Relaxed structures from a DFT study of the aqueous equilibrium [Si(C2HO4)(OH)3(H2O)] ⇌ [Si(C2O4)(OH)3]⁻ + H2O + H⁺; ligand, in any protonation state: oxalate

They can include metastable forms and fragments. Learned potentials proposed many of the starting structures.

A dissolved species (2 C, 4 H, 7 O and 1 Si atoms, singlet), relaxed in B3LYP-D4 in a continuum of water:
14
pbc="F F F"
Si -1.32 -0.336 0.446
O 1.142 -0.923 -0.841
C 1.663 0.156 -0.661
O 2.865 0.463 -1.087
C 0.93 1.283 0.108
O -0.275 0.985 0.529
O 1.468 2.35 0.29
O -2.595 0.284 1.23
O -0.744 -1.592 1.296
O -1.748 -0.643 -1.089
H -3.389 -0.256 1.36
H 3.098 1.381 -0.837
H 0.004 -2.096 0.937
H -1.099 -1.056 -1.68

A dissolved species (2 C, 4 H, 7 O and 1 Si atoms, singlet), relaxed in B3LYP-D4 in a continuum of water:
14
pbc="F F F"
Si 1.15 1 -0.328
O -0.409 0.342 -0.29
C -0.773 -0.824 0.193
O -0.042 -1.65 0.694
C -2.294 -1.082 0.06
O -3.058 -0.278 -0.414
O -2.672 -2.262 0.515
O 1.075 2.298 -1.286
O 2.181 0.004 -1.078
O 1.451 1.286 1.239
H 0.569 3.081 -1.02
H 2.435 -0.834 -0.662
H 2.292 1.681 1.518
H -1.904 -2.762 0.859

A dissolved species (2 C, 4 H, 7 O and 1 Si atoms, singlet), relaxed in B3LYP-D4 in a continuum of water:
14
pbc="F F F"
Si -0.15 -1.345 -0.446
O -0.25 -0.401 0.944
C -0.021 0.833 1.326
O -0.051 1.195 2.479
C 0.284 1.853 0.2
O 0.24 1.55 -0.97
O 0.581 3.061 0.624
O -0.548 -2.847 0.012
O 1.42 -1.298 -0.835
O -1.215 -0.864 -1.571
H 0.557 3.099 1.602
H -1.477 -3.094 0.137
H 1.752 -1.788 -1.603
H -1.121 0.046 -1.898

A dissolved species (2 C, 4 H, 7 O and 1 Si atoms, singlet), relaxed in B3LYP-D4 in a continuum of water:
14
pbc="F F F"
Si 1.047 1 -0.402
O -0.471 0.262 -0.393
C -0.85 -0.768 0.328
O -0.179 -1.357 1.146
C -2.31 -1.197 0.039
O -3.015 -0.633 -0.762
O -2.706 -2.236 0.75
O 1.48 1.511 1.075
O 0.739 2.28 -1.341
O 2.024 -0.132 -1.025
H 1.829 0.883 1.728
H 1.413 2.961 -1.487
H 2.988 -0.032 -0.996
H -1.989 -2.543 1.341

A dissolved species (2 C, 6 H, 8 O and 1 Si atoms, singlet), relaxed in B3LYP-D4 in a continuum of water:
17
pbc="F F F"
Si -0.176 1.112 -0.209
O 2.556 -2.412 0.475
C 1.382 -2.697 0.441
O 0.937 -3.934 0.57
C 0.257 -1.648 0.241
O 0.687 -0.447 0.089
O -0.91 -2.029 0.249
O 0.327 1.12 -1.775
O -1.698 0.601 0.139
O -1.036 2.891 -0.518
O 0.712 1.919 0.919
H -0.042 -3.94 0.513
H 0.064 1.883 -2.31
H -1.786 -0.37 0.224
H -0.676 3.634 -0.002
H -2.003 2.914 -0.409
H 1.405 1.404 1.36

A dissolved species (2 C, 6 H, 8 O and 1 Si atoms, singlet), relaxed in B3LYP-D4 in a continuum of water:
17
pbc="F F F"
Si 0.145 -0.025 0.454
O -0.186 0.947 -1.012
C 0.397 0.541 -2.109
O 0.329 1.086 -3.192
C 1.204 -0.759 -1.85
O 1.1 -1.122 -0.604
O 1.834 -1.333 -2.717
O 1.422 0.987 0.891
O 0.054 -1.058 1.774
O -1.181 1.124 1.242
O -1.438 -1.025 -0.156
H 0.868 -1.164 2.286
H -1.097 2.074 1.045
H 1.803 0.848 1.769
H -1.81 -1.639 0.502
H -1.267 1.036 2.209
H -2.179 -0.518 -0.532

A dissolved species with 12 outer waters (2 C, 28 H, 19 O and 1 Si atoms, singlet), relaxed in B3LYP-D4 in a continuum of water:
50
pbc="F F F"
Si -1.515 0.127 -0.313
O 1.105 -0.507 -1.371
C 1.533 0.631 -1.487
O 2.75 0.902 -1.835
C 0.557 1.806 -1.255
O -0.599 1.47 -0.72
O 0.816 2.938 -1.591
O -2.864 0.913 0.145
O -0.835 -0.695 0.909
O -1.871 -0.809 -1.593
H -3.686 0.387 0.373
H 3.065 1.895 -1.856
H -0.882 -1.709 0.886
H -1.359 -1.645 -1.778
O -0.729 -3.19 -1.966
H 0.263 -3.26 -1.959
H -1.047 -3.753 -2.688
O 1.889 -3.43 1.144
H 2.414 -3.984 1.739
H 1.966 -2.506 1.487
O 1.908 1.926 1.213
H 1.116 2.248 1.707
H 2.012 0.991 1.484
O 3.815 3.196 -1.883
H 4.724 3.037 -2.182
H 3.892 3.464 -0.925
O 1.967 -3.121 -1.64
H 2.036 -3.353 -0.687
H 1.895 -2.144 -1.625
O -4.475 -1.818 -1.777
H -4.938 -1.452 -2.546
H -3.568 -1.439 -1.819
O -2.495 3.436 1.172
H -2.737 2.555 0.802
H -3.244 3.692 1.731
O -5.054 -0.52 0.559
H -4.992 -1.149 1.294
H -4.968 -1.068 -0.262
O 1.727 -0.783 1.937
H 1.662 -0.767 2.905
H 0.798 -0.692 1.618
O -0.866 -3.305 0.812
H 0.081 -3.499 1
H -0.95 -3.445 -0.157
O -0.258 2.831 2.643
H -1.076 3.049 2.129
H -0.537 2.154 3.278
O 3.794 3.771 0.739
H 4.615 3.561 1.208
H 3.147 3.063 1.003

A dissolved species with 12 outer waters (2 C, 30 H, 20 O and 1 Si atoms, singlet), relaxed in B3LYP-D4 in a continuum of water:
53
pbc="F F F"
Si 0.808 0.241 -0.786
O 4.203 -2.602 0.101
C 3.299 -3.113 -0.526
O 3.317 -4.379 -0.895
C 2.025 -2.344 -0.969
O 2.025 -1.13 -0.575
O 1.176 -2.948 -1.616
O 0.922 0.147 -2.421
O -0.37 -0.613 0.006
O -0.349 1.697 -0.921
O 1.827 1.225 0.086
H 2.494 -4.577 -1.391
H 0.83 0.995 -2.922
H -0.09 -1.375 0.592
H -0.607 2.182 -0.079
H -1.2 1.555 -1.454
H 2.703 0.833 0.35
O -0.609 -0.465 3.489
H -0.925 -0.536 4.402
H -1.385 -0.172 2.956
O -2.395 0.405 1.529
H -2.195 1.364 1.549
H -1.689 0.047 0.934
O 0.146 -2.536 1.746
H -0.644 -3.092 1.544
H -0.116 -1.965 2.5
O -4.148 0.005 -0.527
H -5.088 0.173 -0.363
H -3.673 0.192 0.322
O 2.409 3.489 -1.45
H 2.025 4.278 -1.039
H 2.21 2.755 -0.825
O 1.03 2.574 -3.679
H 0.18 3.035 -3.742
H 1.499 3.006 -2.924
O -2.529 1.326 -2.285
H -3.203 0.905 -1.696
H -2.92 2.167 -2.569
O 0.925 1.789 2.733
H 1.318 1.537 1.871
H 0.476 0.976 3.057
O 4.179 0.18 0.921
H 4.968 0.578 0.522
H 4.168 -0.745 0.597
O -1.09 2.882 1.323
H -1.174 3.847 1.356
H -0.363 2.631 1.955
O -2.05 -3.945 0.834
H -2.281 -3.316 0.104
H -2.822 -3.949 1.419
O -2.414 -2.118 -1.195
H -3.18 -1.529 -1.034
H -1.651 -1.568 -0.913

A dissolved species (2 C, 3 H, 7 O and 1 Si atoms, charge -1, singlet), relaxed in B3LYP-D4 in a continuum of water:
13
pbc="F F F"
Si 0.431 -0.046 -0.627
O 0.228 1.17 0.615
C -0.619 0.973 1.603
O -0.842 1.765 2.492
C -1.289 -0.416 1.474
O -0.858 -1.016 0.421
O -2.103 -0.83 2.287
O 1.462 -1.332 -0.423
O -0.72 -0.078 -1.828
O 1.576 0.966 -1.363
H 1.076 -2.113 0.001
H -0.461 0.422 -2.616
H 2.12 0.536 -2.037

A dissolved species (2 C, 3 H, 7 O and 1 Si atoms, charge -1, singlet), relaxed in B3LYP-D4 in a continuum of water:
13
pbc="F F F"
Si 0.574 -0.398 -0.244
O 0.086 1.391 -0.611
C -1.027 1.795 -0.107
O -1.525 2.907 -0.203
C -1.702 0.644 0.677
O -0.963 -0.442 0.616
O -2.761 0.735 1.259
O 0.63 -0.584 -1.893
O 1.847 0.248 0.611
O 0.849 -2.049 0.076
H 2.433 -0.422 0.993
H 0.83 -1.492 -2.166
H 0.729 -2.334 0.992

A dissolved species with 12 outer waters (2 C, 27 H, 19 O and 1 Si atoms, charge -1, singlet), relaxed in B3LYP-D4 in a continuum of water:
49
pbc="F F F"
Si 0.339 -0.169 -0.298
O -0.027 1.651 -0.619
C -0.986 2.168 0.062
O -1.329 3.344 0.075
C -1.656 1.087 0.934
O -1.104 -0.079 0.707
O -2.529 1.286 1.755
O 0.323 -0.339 -1.942
O 1.714 0.316 0.484
O 0.418 -1.853 0.027
H 2.244 -0.39 0.934
H 0.517 -1.233 -2.321
H 0.357 -2.082 0.985
O 1.119 4.781 -0.359
H 0.225 4.388 -0.305
H 1.711 4.08 0.006
O -1.398 -0.581 3.857
H -1.934 -0.072 3.22
H -2.043 -0.998 4.449
O 2.632 -3.213 -0.724
H 2.504 -4.141 -0.477
H 1.797 -2.755 -0.447
O 1.263 7.045 1.187
H 1.574 7.742 0.59
H 1.214 6.235 0.621
O 2.785 2.823 0.674
H 2.377 1.923 0.612
H 2.928 2.966 1.621
O -3.309 0.982 -1.579
H -3.359 0.022 -1.38
H -2.631 1.06 -2.285
O -3.592 -1.746 -0.944
H -2.808 -2.327 -1.094
H -3.736 -1.774 0.014
O -1.354 -3.339 -1.359
H -1.467 -4.216 -0.964
H -0.723 -2.855 -0.763
O 0.852 -2.799 -3.057
H 1.589 -3.072 -2.476
H 0.062 -3.205 -2.641
O 3.058 -1.677 1.809
H 2.244 -1.969 2.271
H 3.148 -2.302 1.064
O -1.28 1.198 -3.519
H -1.485 0.684 -4.314
H -0.648 0.638 -3.005
O 0.434 -2.314 2.731
H -0.232 -1.712 3.148
H 0.205 -3.206 3.034
